Relaxed surfaces of NbFeSn (Pnma)

Miller indices refer to the conventional cell with roughly a = 6.2 Å, b = 4.4 Å, c = 7.5 Å. A slab's termination, or an adsorbate's site, needn't be the most stable one. Unless it was free, the lattice is the bulk crystal's, which may come from another functional.

A (101) slab (16 Fe, 16 Nb and 16 Sn atoms), relaxed in r2SCAN:
48
Lattice="4.4529 0 0 0 9.8257 0 0 0 32.299" pbc="T T F"
Sn 3.34 5.181 7.309
Sn 3.34 1.233 7.9
Fe 1.113 9.597 8.028
Nb 1.113 3.19 8.06
Nb 3.34 8.026 8.17
Fe 1.113 5.811 8.654
Fe 3.34 3.479 9.508
Nb 1.113 1.268 10.141
Sn 1.113 8.012 10.148
Nb 3.34 6.108 10.265
Fe 3.34 9.491 10.269
Sn 1.113 4.145 10.853
Sn 3.34 1.638 12.049
Fe 1.113 6.19 12.561
Nb 1.113 9.505 12.693
Nb 3.34 4.558 12.751
Sn 3.34 7.589 12.86
Fe 1.113 2.298 13.297
Fe 3.34 0.015 14.276
Sn 1.113 4.525 14.78
Nb 3.34 2.611 14.915
Nb 1.113 7.551 14.89
Fe 3.34 5.939 15.064
Sn 1.113 0.646 15.526
Sn 3.34 7.973 16.773
Fe 1.113 2.681 17.235
Nb 3.34 1.068 17.409
Nb 1.113 6.009 17.384
Sn 3.34 4.095 17.519
Fe 1.113 8.604 18.024
Fe 3.34 6.322 19.002
Sn 1.113 1.03 19.439
Nb 1.113 4.062 19.548
Nb 3.34 8.94 19.606
Fe 3.34 2.429 19.738
Sn 1.113 6.982 20.25
Sn 3.34 4.474 21.446
Nb 1.113 2.511 22.034
Fe 1.113 8.954 22.03
Sn 3.34 0.607 22.151
Nb 3.34 7.351 22.158
Fe 1.113 5.14 22.791
Fe 3.34 2.808 23.645
Nb 1.113 0.593 24.129
Nb 3.34 5.43 24.239
Fe 3.34 8.848 24.271
Sn 1.113 7.386 24.399
Sn 1.113 3.438 24.99
